Relaxed structures from a DFT study of an O vacancy near the interface of SiO2 on GaN(1-100)

They can include metastable forms and reference structures, such as a clean host or a free molecule. Learned potentials proposed many of the starting structures, and made any amorphous part.

A periodic cell (Ga80H4N80O69Si35, charge +2), relaxed in HSE06:
268
Lattice="12.7344 0 0 0 10.3688 0 -0.7418 0.9081 25.2844" pbc="T T T"
N 10.893 4.703 0.408
Ga 10.902 2.736 0.572
Ga 1.384 2.773 0.641
N 1.376 4.722 0.644
N 4.563 5.008 0.559
Ga 10.938 7.938 0.648
Ga 1.368 8.047 0.611
N 10.84 9.895 0.628
N 1.491 10.032 0.592
N 7.702 4.591 0.657
Ga 7.797 8.011 0.739
Ga 7.686 2.656 0.8
Ga 4.565 3.046 0.947
N 4.626 9.793 0.906
N 7.675 9.979 0.9
Ga 4.577 7.916 1.272
Ga 12.51 0.226 1.493
N 12.513 2.175 1.538
Ga 9.351 5.347 1.538
Ga 12.466 5.418 1.468
N 9.341 2.148 1.628
N 3.011 2.227 1.62
Ga 2.885 5.447 1.625
N 9.373 7.295 1.644
N 12.556 7.374 1.585
Ga 3.008 0.245 1.679
Ga 9.339 0.201 1.708
Ga 6.238 5.398 1.684
N 2.858 7.36 1.724
Ga 6.125 0.252 1.81
N 6.05 2.219 1.761
N 6.267 7.31 1.782
N 12.502 4.774 3.331
Ga 12.501 2.812 3.398
N 2.97 4.773 3.425
N 9.34 4.755 3.393
Ga 12.523 7.994 3.435
N 12.526 9.958 3.355
Ga 2.958 2.824 3.523
Ga 9.347 2.804 3.467
N 6.147 4.766 3.487
Ga 9.368 7.958 3.487
N 9.346 9.919 3.502
N 2.963 9.973 3.486
Ga 6.141 2.825 3.608
Ga 2.901 8.018 3.581
Ga 6.213 8 3.624
N 6.146 9.951 3.59
Ga 10.94 5.4 4.347
Ga 1.339 0.232 4.375
Ga 10.957 0.209 4.376
N 1.347 2.187 4.35
N 4.532 2.18 4.438
N 7.764 2.17 4.405
N 10.94 2.168 4.358
Ga 1.335 5.404 4.355
Ga 4.546 5.424 4.41
Ga 7.779 5.397 4.404
N 10.963 7.35 4.39
N 1.334 7.356 4.431
N 4.543 7.376 4.413
Ga 4.538 0.226 4.471
Ga 7.775 0.213 4.455
N 7.796 7.343 4.454
Ga 1.356 2.816 6.221
Ga 10.93 2.811 6.216
N 1.359 4.769 6.183
N 4.555 4.779 6.226
N 7.76 4.763 6.223
N 10.933 4.766 6.182
Ga 10.957 7.991 6.248
N 10.948 9.947 6.204
N 1.364 9.957 6.2
Ga 4.548 2.824 6.279
Ga 7.763 2.811 6.263
Ga 1.358 8.002 6.28
Ga 4.543 7.999 6.293
Ga 7.772 7.994 6.299
N 4.542 9.947 6.267
N 7.757 9.946 6.264
N 2.945 2.178 7.131
N 6.159 2.178 7.144
N 12.509 2.175 7.131
Ga 2.946 5.413 7.145
N 9.352 2.175 7.158
Ga 6.164 5.408 7.158
Ga 9.358 5.4 7.16
Ga 12.51 5.406 7.153
N -0.206 7.359 7.207
N 2.948 7.366 7.198
N 6.148 7.359 7.164
N 9.374 7.352 7.165
Ga 2.942 10.591 7.169
Ga 6.149 10.589 7.168
Ga 9.363 10.588 7.16
Ga 12.521 10.588 7.159
Ga -0.23 2.818 8.977
Ga 2.955 2.818 8.973
Ga 6.162 2.822 8.992
Ga 9.341 2.816 9.017
N -0.224 4.774 8.982
N 2.95 4.776 8.962
N 6.166 4.775 8.982
N 9.352 4.765 8.988
Ga 6.139 7.998 9.02
Ga 9.374 7.998 9.005
N -0.208 9.948 8.979
N 6.141 9.948 8.976
N 2.951 9.953 8.984
N 9.352 9.955 8.979
Ga -0.183 8 9.072
Ga 2.952 8.008 9.072
N 1.362 2.162 9.852
N 4.562 2.169 9.857
N 7.738 2.194 9.937
N 10.931 2.185 9.929
Ga 1.367 5.438 9.912
Ga 4.554 5.423 9.878
Ga 7.766 5.388 9.936
N 7.762 7.342 9.857
Ga 1.373 10.565 9.938
Ga 4.547 10.576 9.912
Ga 7.736 10.607 9.874
Ga 10.943 10.594 9.91
Ga 10.927 5.395 9.955
N 10.953 7.35 9.955
N 4.546 7.374 9.979
N 1.397 7.384 10.078
Ga 1.371 2.857 11.64
Ga 7.769 8.021 11.649
Ga 4.552 2.831 11.667
N 1.359 4.82 11.714
N 4.557 4.787 11.672
N 4.527 9.944 11.723
N 10.946 9.941 11.717
N 7.718 9.965 11.665
Ga 7.711 2.819 11.811
Ga 10.939 2.836 11.779
N 7.783 4.76 11.785
N 10.903 4.783 11.8
Ga 10.958 7.994 11.782
N 1.381 9.919 11.754
Ga 4.571 8.01 11.857
Ga 1.411 8.002 12.031
N 2.947 2.218 12.514
N -0.169 2.137 12.616
N 9.335 2.132 12.63
Ga 6.144 5.363 12.647
N 6.247 7.318 12.607
N 9.318 7.412 12.643
Ga 9.322 10.567 12.589
N 6.092 2.125 12.717
Ga -0.216 5.362 12.748
Ga 2.983 5.397 12.659
Ga -0.206 10.538 12.69
Ga 6.132 10.531 12.664
Ga 2.956 10.607 12.716
Ga 9.334 5.434 12.803
N -0.242 7.316 12.912
N 3.098 7.354 13.112
H 9.361 2.402 13.613
Si 0.043 2.761 14.247
Si 2.897 2.852 14.161
O -0.179 4.34 14.245
O 2.89 4.437 14.16
O 5.981 4.394 14.168
O 6.094 9.52 14.179
O 9.159 9.761 14.181
H 2.868 10.268 14.195
Si 5.756 2.826 14.325
Si 6.372 7.951 14.255
Si 9.214 8.168 14.252
O -0.239 9.613 14.261
Si 12.144 8.077 14.517
O 9.418 5.059 14.582
O 1.511 2.291 14.778
O 4.275 2.333 14.807
O 5.21 7.065 14.945
Si 3.637 7.475 14.9
O 7.827 7.591 14.886
O 10.603 7.743 14.931
O 11.659 1.958 15.084
O 6.672 2.168 15.447
O 3.704 8.925 15.668
O 0.158 7.418 15.779
O 2.861 6.464 15.89
Si 9.311 4.763 16.155
O 7.853 4.195 16.528
Si 11.365 2.395 16.605
O 10.33 3.591 16.586
Si 7.245 2.752 16.833
O 8.24 1.553 17.185
O 9.584 5.928 17.241
O 0.011 2.905 17.267
Si 3.892 9.227 17.261
O 10.803 1.141 17.448
Si 0.079 7.645 17.391
Si 2.776 6.488 17.52
O 0.369 9.226 17.588
O 2.78 10.356 17.593
O 1.237 6.671 17.972
O 3.608 7.799 17.981
O 5.269 9.71 18.002
O 6.247 3.001 18.067
Si 9.374 1.128 18.202
O 11.464 7.332 18.203
O 3.409 5.203 18.27
Si 1.419 10.101 18.426
Si 10.098 6.579 18.615
Si 0.414 2.639 18.803
O 9.082 10.04 18.752
O 0.819 1.099 18.977
O 1.598 3.601 19.225
O 8.921 7.54 19.161
O 9.391 2.221 19.398
O 4.102 2.876 19.416
Si 3.079 4.111 19.423
Si 5.689 2.632 19.519
Si 5.64 9.927 19.585
O 1.803 9.201 19.696
O 11.92 3.009 19.761
Si 8.574 8.958 19.811
O 6.008 1.102 19.871
O 10.405 5.627 19.923
O 6.963 9.083 20.03
Si 10.601 2.424 20.446
O 4.341 9.604 20.538
O 6.318 3.527 20.734
O 3.274 7.282 20.713
Si 2.924 8.843 20.753
O 3.18 4.724 20.929
O 10.978 0.962 21.003
O 8.156 5.371 21.211
O 9.454 9.161 21.184
Si 9.762 5.104 21.314
O 5.487 5.964 21.3
O 10.08 3.527 21.504
Si 6.667 4.864 21.547
Si 3.877 6.042 21.484
O 12.085 9.002 21.815
Si 10.742 9.946 21.784
O 2.145 9.111 22.158
O 10.361 5.784 22.704
Si 0.642 9.273 22.775
O 3.434 6.228 23.077
O 0.42 10.864 23.117
O 6.657 4.73 23.195
O 10.5 10.435 23.31
O 8.166 11.191 23.845
O 2.773 0.864 23.922
O 5.435 10.661 23.877
O 8.294 6.646 23.956
Si 9.902 6.479 24.09
O 5.688 6.972 24.136
Si 6.912 5.923 24.238
O 0.693 8.427 24.16
Si 9.732 1.062 24.274
Si 1.192 1.26 24.27
O 10.095 2.62 24.346
O 0.98 2.837 24.347
Si 4.109 6.909 24.339
O 10.494 7.921 24.383
Si 6.741 1.079 24.529
H 7.16 8.749 24.51
Si 3.979 10.358 24.477
O 6.383 2.628 24.619
O 3.777 8.59 24.577
H 0.678 5.983 24.97

A periodic cell (Ga80H4N80O69Si35, charge +1, net moment 1 μB), relaxed in HSE06:
268
Lattice="12.7344 0 0 0 10.3688 0 -0.7418 0.9081 25.2844" pbc="T T T"
N 10.889 4.694 0.413
N 4.554 5.152 0.547
Ga 10.899 2.724 0.583
Ga 4.573 2.793 0.58
Ga 1.373 8.03 0.62
N 10.844 9.881 0.64
N 1.484 10.01 0.597
Ga 1.407 2.75 0.673
N 7.689 4.589 0.661
N 1.377 4.702 0.658
Ga 10.935 7.924 0.662
Ga 7.673 2.651 0.833
Ga 7.789 7.997 0.753
N 4.627 9.787 0.926
N 7.686 9.964 0.909
Ga 4.574 7.889 1.25
Ga 12.516 0.218 1.497
N 12.506 2.164 1.55
Ga 9.332 5.335 1.54
Ga 12.473 5.4 1.471
N 9.348 2.143 1.647
N 3.003 2.188 1.645
Ga 2.926 5.422 1.598
N 12.552 7.358 1.59
Ga 3.003 0.237 1.694
Ga 9.339 0.198 1.716
Ga 6.176 5.374 1.659
N 9.373 7.284 1.655
N 2.849 7.357 1.731
Ga 6.134 0.243 1.824
N 6.056 2.181 1.768
N 6.27 7.306 1.795
N 12.499 4.763 3.339
Ga 12.506 2.8 3.403
N 9.338 4.747 3.401
N 2.969 4.768 3.423
Ga 12.526 7.983 3.436
N 12.527 9.948 3.365
Ga 2.978 2.813 3.482
Ga 9.344 2.795 3.476
N 6.142 4.758 3.483
Ga 9.364 7.95 3.49
N 9.347 9.911 3.512
N 2.962 9.954 3.503
Ga 6.123 2.812 3.568
Ga 2.902 8.003 3.574
Ga 6.209 7.988 3.619
N 6.149 9.934 3.608
Ga 1.344 5.391 4.343
Ga 10.938 5.392 4.343
Ga 1.345 0.231 4.375
Ga 10.958 0.203 4.376
N 1.355 2.184 4.357
N 4.531 2.17 4.447
N 7.757 2.167 4.413
N 10.941 2.161 4.371
Ga 4.543 5.408 4.399
Ga 7.765 5.386 4.391
N 1.333 7.345 4.438
N 10.963 7.343 4.397
N 4.54 7.362 4.423
Ga 4.538 0.22 4.469
Ga 7.77 0.213 4.456
N 7.795 7.333 4.462
Ga 1.36 2.811 6.211
Ga 10.93 2.806 6.216
N 1.359 4.766 6.186
N 4.553 4.773 6.23
N 7.757 4.76 6.225
N 10.932 4.763 6.188
Ga 10.956 7.987 6.245
N 10.948 9.943 6.212
N 1.363 9.952 6.208
Ga 4.548 2.818 6.269
Ga 7.758 2.807 6.255
Ga 1.359 7.996 6.274
Ga 4.542 7.993 6.286
Ga 7.77 7.989 6.293
N 4.542 9.942 6.275
N 7.757 9.941 6.272
N 2.945 2.175 7.138
N 12.511 2.173 7.137
Ga 2.946 5.409 7.139
Ga 12.511 5.402 7.147
N 6.158 2.175 7.152
N 9.35 2.173 7.163
Ga 6.161 5.404 7.151
Ga 9.354 5.397 7.153
N 9.373 7.35 7.169
N -0.206 7.356 7.212
N 2.947 7.362 7.204
N 6.147 7.356 7.17
Ga 2.943 10.589 7.165
Ga 6.148 10.586 7.165
Ga 9.362 10.586 7.157
Ga 12.522 10.586 7.156
Ga -0.229 2.818 8.973
Ga 2.955 2.818 8.967
Ga 6.162 2.822 8.987
Ga 9.34 2.816 9.012
N -0.224 4.775 8.985
N 2.95 4.776 8.966
N 6.165 4.775 8.985
N 9.351 4.766 8.99
Ga 6.138 7.997 9.014
Ga 9.373 7.998 9
N -0.209 9.948 8.984
N 6.141 9.947 8.981
N 2.951 9.952 8.988
N 9.352 9.955 8.984
Ga -0.184 7.999 9.067
Ga 2.952 8.007 9.067
N 1.362 2.163 9.856
N 4.562 2.169 9.86
N 7.738 2.195 9.94
N 10.931 2.187 9.932
Ga 1.367 5.439 9.908
Ga 4.553 5.423 9.874
Ga 7.765 5.389 9.931
N 7.762 7.343 9.859
Ga 1.373 10.566 9.935
Ga 4.546 10.577 9.908
Ga 7.735 10.608 9.871
Ga 10.943 10.595 9.907
Ga 10.926 5.396 9.95
N 4.545 7.374 9.982
N 10.952 7.351 9.957
N 1.397 7.384 10.081
Ga 1.371 2.86 11.638
Ga 7.768 8.023 11.645
Ga 4.552 2.834 11.663
N 1.359 4.823 11.715
N 4.557 4.79 11.673
N 4.527 9.946 11.725
N 10.946 9.944 11.719
N 7.718 9.967 11.666
Ga 7.712 2.821 11.806
Ga 10.939 2.838 11.775
N 7.783 4.763 11.786
N 10.902 4.787 11.802
Ga 10.957 7.997 11.779
N 1.38 9.922 11.755
Ga 4.571 8.012 11.852
Ga 1.41 8.004 12.023
N 2.947 2.222 12.515
N -0.169 2.142 12.619
N 9.335 2.135 12.631
Ga 6.144 5.366 12.644
N 6.247 7.321 12.608
N 9.317 7.417 12.643
Ga 9.322 10.57 12.586
N 6.092 2.128 12.718
Ga -0.216 5.366 12.745
Ga 2.983 5.4 12.656
Ga -0.206 10.541 12.688
Ga 6.132 10.534 12.661
Ga 2.956 10.609 12.713
Ga 9.334 5.438 12.801
N -0.243 7.319 12.913
N 3.099 7.356 13.112
H 9.361 2.405 13.615
Si 0.045 2.767 14.247
Si 2.899 2.856 14.16
O -0.177 4.346 14.245
O 2.893 4.442 14.16
O 5.982 4.398 14.168
O 6.096 9.525 14.18
O 9.159 9.765 14.181
H 2.868 10.277 14.194
Si 5.758 2.829 14.323
Si 6.371 7.956 14.253
Si 9.213 8.173 14.251
O -0.24 9.618 14.262
Si 12.143 8.082 14.516
O 9.418 5.072 14.585
O 1.512 2.299 14.781
O 4.277 2.338 14.809
O 5.21 7.071 14.947
Si 3.637 7.48 14.895
O 7.827 7.597 14.888
O 10.602 7.749 14.932
O 11.662 1.968 15.089
O 6.676 2.174 15.445
O 3.705 8.932 15.659
O 0.155 7.426 15.78
O 2.857 6.472 15.887
Si 9.31 4.774 16.157
O 7.852 4.204 16.528
Si 11.367 2.408 16.609
O 10.33 3.603 16.586
Si 7.243 2.761 16.834
O 8.242 1.567 17.19
O 9.582 5.937 17.247
O 0.011 2.924 17.271
Si 3.893 9.236 17.253
O 10.803 1.154 17.45
Si 0.077 7.656 17.392
Si 2.776 6.496 17.518
O 0.366 9.238 17.586
O 2.777 10.364 17.578
O 1.237 6.684 17.971
O 3.612 7.808 17.969
O 5.267 9.72 17.995
O 6.235 3.011 18.058
Si 9.375 1.139 18.208
O 11.463 7.339 18.203
O 3.404 5.21 18.265
Si 1.421 10.112 18.42
Si 10.098 6.586 18.624
O 9.084 10.048 18.748
Si 0.416 2.654 18.807
O 0.825 1.113 18.967
O 1.597 3.617 19.232
O 8.922 7.552 19.163
O 9.392 2.229 19.404
O 4.097 2.89 19.415
Si 3.078 4.13 19.433
Si 5.685 2.647 19.517
Si 5.638 9.939 19.582
O 1.809 9.214 19.685
O 11.918 3.014 19.762
Si 8.577 8.971 19.816
O 6.008 1.114 19.858
O 10.405 5.635 19.928
O 6.964 9.098 20.024
Si 10.603 2.428 20.456
O 4.338 9.62 20.529
O 6.321 3.541 20.721
O 3.285 7.292 20.673
Si 2.925 8.847 20.749
O 3.181 4.748 20.931
O 10.982 0.964 21
O 8.156 5.374 21.204
O 9.458 9.174 21.184
Si 9.759 5.112 21.324
O 5.489 5.977 21.274
O 10.082 3.534 21.506
Si 6.662 4.877 21.547
Si 3.882 6.07 21.487
O 12.09 8.999 21.808
Si 10.753 9.949 21.792
O 2.14 9.101 22.147
O 10.361 5.789 22.706
Si 0.645 9.265 22.782
O 3.435 6.298 23.057
O 0.429 10.854 23.114
O 6.639 4.736 23.182
O 10.528 10.438 23.314
O 8.184 11.116 23.845
O 2.765 0.878 23.935
O 5.438 10.711 23.89
O 8.288 6.619 23.953
Si 9.893 6.469 24.104
O 5.692 6.985 24.105
Si 6.892 5.918 24.244
O 0.687 8.415 24.16
Si 9.734 1.041 24.288
Si 1.181 1.254 24.283
Si 4.109 6.955 24.344
O 10.072 2.604 24.356
O 0.914 2.82 24.354
O 10.476 7.917 24.387
Si 6.773 1.073 24.541
O 3.795 8.65 24.547
H 7.159 8.73 24.526
Si 3.986 10.392 24.495
O 6.519 2.636 24.604
H 0.68 5.943 24.978

A periodic cell (Ga80H4N80O69Si35, charge +1, net moment 1 μB), relaxed in HSE06:
268
Lattice="12.7344 0 0 0 10.3688 0 -0.7418 0.9081 25.2844" pbc="T T T"
N 10.896 4.726 0.422
Ga 10.902 2.759 0.603
N 4.579 4.773 0.615
Ga 10.928 7.955 0.645
Ga 1.381 8.062 0.599
N 10.836 9.912 0.637
N 1.454 10.076 0.592
Ga 1.355 2.836 0.73
N 7.721 4.612 0.692
N 1.383 4.771 0.684
Ga 7.734 8.014 0.681
Ga 4.594 2.816 0.807
Ga 4.541 7.978 0.819
N 4.59 9.955 0.858
N 7.678 9.996 0.889
Ga 7.727 2.712 0.951
Ga 12.495 0.255 1.515
Ga 9.341 5.377 1.545
Ga 12.471 5.451 1.485
N 12.484 2.201 1.601
Ga 2.96 5.466 1.596
N 9.333 7.327 1.611
N 12.545 7.404 1.585
Ga 9.339 0.213 1.722
Ga 2.944 0.267 1.721
N 2.971 2.216 1.651
N 9.384 2.158 1.705
Ga 6.178 5.402 1.651
N 6.16 7.349 1.679
N 2.904 7.412 1.673
N 6.095 2.181 1.826
Ga 6.151 0.242 1.863
Ga 12.492 2.834 3.437
N 2.966 4.802 3.426
N 9.342 4.776 3.408
N 12.497 4.796 3.35
Ga 12.524 8.012 3.431
N 12.517 9.977 3.374
Ga 9.359 2.824 3.516
Ga 2.961 2.852 3.508
N 6.147 4.79 3.485
Ga 2.932 8.014 3.512
Ga 6.152 7.98 3.531
Ga 9.342 7.971 3.464
N 9.339 9.931 3.515
N 2.951 9.974 3.506
Ga 6.131 2.849 3.618
N 6.138 9.933 3.615
Ga 1.344 5.428 4.346
Ga 1.337 0.248 4.385
Ga 10.949 0.223 4.386
N 1.351 2.205 4.368
N 4.524 2.192 4.449
N 7.76 2.182 4.431
N 10.942 2.181 4.407
Ga 4.541 5.434 4.404
Ga 7.766 5.416 4.393
Ga 10.936 5.422 4.353
N 1.347 7.378 4.41
N 4.532 7.378 4.419
N 7.758 7.36 4.414
N 10.947 7.372 4.38
Ga 4.528 0.236 4.47
Ga 7.764 0.221 4.461
Ga 1.358 2.833 6.222
Ga 10.93 2.828 6.241
N 1.359 4.787 6.186
N 4.554 4.788 6.231
N 7.756 4.779 6.224
N 10.93 4.784 6.194
Ga 10.948 8.005 6.235
N 1.36 9.97 6.212
N 10.943 9.96 6.217
Ga 4.544 2.835 6.278
Ga 7.759 2.826 6.27
Ga 1.363 8.013 6.256
Ga 4.54 8.009 6.272
Ga 7.753 8.002 6.261
N 4.538 9.96 6.273
N 7.753 9.955 6.271
N 2.943 2.189 7.14
N 12.512 2.188 7.145
Ga 2.946 5.427 7.14
Ga 12.512 5.422 7.148
N 6.155 2.189 7.154
N 9.347 2.187 7.174
Ga 6.16 5.42 7.152
Ga 9.351 5.416 7.156
N -0.207 7.374 7.196
N 2.946 7.379 7.195
N 6.143 7.371 7.16
N 9.359 7.367 7.15
Ga 2.94 10.603 7.168
Ga 6.144 10.6 7.165
Ga 9.357 10.599 7.16
Ga 12.519 10.601 7.161
Ga -0.228 2.83 8.98
Ga 2.956 2.83 8.97
Ga 6.162 2.833 8.992
Ga 9.338 2.828 9.021
N -0.223 4.787 8.983
N 2.951 4.788 8.964
N 6.168 4.786 8.985
N 9.35 4.778 8.991
Ga 6.14 8.008 9.007
Ga 9.368 8.009 8.988
N -0.209 9.959 8.984
N 2.951 9.963 8.987
N 6.141 9.958 8.979
N 9.35 9.965 8.983
Ga -0.184 8.01 9.057
Ga 2.952 8.018 9.06
N 1.365 2.172 9.854
N 4.562 2.179 9.859
N 7.736 2.204 9.944
N 10.93 2.194 9.931
Ga 1.367 5.449 9.906
Ga 4.555 5.433 9.874
Ga 7.766 5.399 9.936
Ga 10.927 5.406 9.949
N 7.762 7.352 9.854
N 10.95 7.361 9.945
Ga 1.374 10.575 9.936
Ga 4.547 10.587 9.907
Ga 7.734 10.617 9.873
Ga 10.942 10.602 9.908
N 4.547 7.383 9.973
N 1.396 7.394 10.072
Ga 1.375 2.865 11.635
Ga 7.773 8.027 11.643
Ga 4.553 2.839 11.663
N 1.362 4.828 11.711
N 4.561 4.796 11.672
N 10.947 9.947 11.717
N 4.532 9.952 11.72
N 7.721 9.972 11.666
Ga 7.713 2.827 11.811
Ga 10.94 2.843 11.773
N 7.788 4.769 11.793
N 10.907 4.79 11.796
Ga 4.576 8.018 11.843
Ga 10.958 7.999 11.771
N 1.383 9.926 11.753
Ga 1.411 8.008 12.014
N 2.949 2.219 12.51
N -0.166 2.142 12.604
N 9.337 2.139 12.631
Ga 6.146 5.37 12.648
N 6.251 7.326 12.601
N 9.322 7.415 12.642
Ga 9.325 10.575 12.587
N 6.092 2.133 12.717
Ga -0.213 5.364 12.745
Ga 2.985 5.405 12.653
Ga -0.204 10.542 12.687
Ga 6.134 10.539 12.66
Ga 2.96 10.608 12.712
Ga 9.345 5.435 12.809
N -0.242 7.319 12.901
N 3.103 7.367 13.096
H 9.367 2.41 13.614
O 2.885 4.436 14.148
Si 0.04 2.757 14.235
Si 2.894 2.852 14.154
O -0.178 4.336 14.241
O 5.986 4.399 14.172
Si 6.377 7.96 14.247
Si 9.219 8.174 14.249
O 6.096 9.528 14.177
O 9.161 9.766 14.18
H 2.888 10.265 14.193
Si 5.754 2.83 14.323
O -0.23 9.612 14.258
Si 12.15 8.076 14.507
O 9.482 5.04 14.586
O 1.508 2.289 14.769
O 4.272 2.341 14.807
O 5.212 7.075 14.933
Si 3.639 7.487 14.876
O 7.831 7.594 14.88
O 10.608 7.751 14.93
O 11.651 1.935 15.049
O 6.666 2.157 15.438
O 3.697 8.911 15.692
O 2.85 6.452 15.823
O 0.169 7.396 15.752
Si 9.377 4.723 16.157
O 7.919 4.14 16.495
Si 11.379 2.306 16.592
O 10.414 3.567 16.606
Si 7.268 2.722 16.819
O 8.23 1.497 17.167
O 0.053 2.694 17.266
O 9.608 5.888 17.253
Si 3.916 9.144 17.297
O 10.77 1.049 17.395
Si 2.793 6.403 17.45
Si 0.115 7.581 17.371
O 0.439 9.146 17.606
O 2.826 10.277 17.691
O 1.255 6.568 17.918
O 3.639 7.686 17.966
O 5.31 9.604 18.009
O 6.293 3.004 18.061
O 3.429 5.075 18.108
Si 9.368 1.107 18.195
O 11.496 7.295 18.177
Si 1.469 9.969 18.516
Si 10.131 6.561 18.615
Si 0.457 2.484 18.811
O 9.056 10.059 18.823
O 0.828 0.946 19.09
O 1.683 3.428 19.113
O 8.964 7.542 19.14
O 9.44 2.272 19.319
Si 3.117 4.045 19.322
Si 5.772 2.591 19.518
O 4.19 2.861 19.453
Si 5.665 9.872 19.59
O 1.873 8.994 19.723
O 6.079 1.045 19.808
O 11.985 2.946 19.761
Si 8.582 8.927 19.845
O 10.46 5.637 19.932
O 6.97 9.013 20.062
Si 10.618 2.429 20.416
O 4.353 9.617 20.529
O 6.452 3.424 20.744
O 3.091 4.78 20.754
Si 2.965 8.848 20.881
O 10.9 0.954 20.975
O 8.191 5.371 21.148
O 3.37 7.323 21.092
O 5.493 5.809 21.219
O 9.456 9.116 21.219
Si 9.79 5.113 21.313
O 10.116 3.534 21.476
Si 6.731 4.804 21.524
Si 3.902 5.903 21.532
O -0.635 9.065 21.789
Si 10.727 9.951 21.792
O 2.126 9.323 22.178
O 10.351 5.788 22.715
Si 0.624 9.374 22.788
O 3.538 5.687 23.119
O 0.361 10.957 23.131
O 6.758 4.697 23.156
O 10.509 10.46 23.312
O 8.182 11.163 23.828
O 2.638 1.342 23.88
O 5.364 11.131 23.879
O 8.281 6.654 23.974
Si 9.889 6.49 24.103
O 5.637 6.814 24.136
O 0.592 8.5 24.139
Si 6.924 5.87 24.245
Si 9.736 1.079 24.285
Si 1.027 1.423 24.294
O 10.065 2.641 24.374
O 0.628 2.956 24.384
Si 4.052 6.571 24.358
O 10.467 7.941 24.375
H 7 8.784 24.44
O 3.462 8.038 24.526
Si 6.82 1.206 24.556
Si 4.025 1.267 24.619
O 6.673 2.775 24.681
H 0.671 5.989 24.995
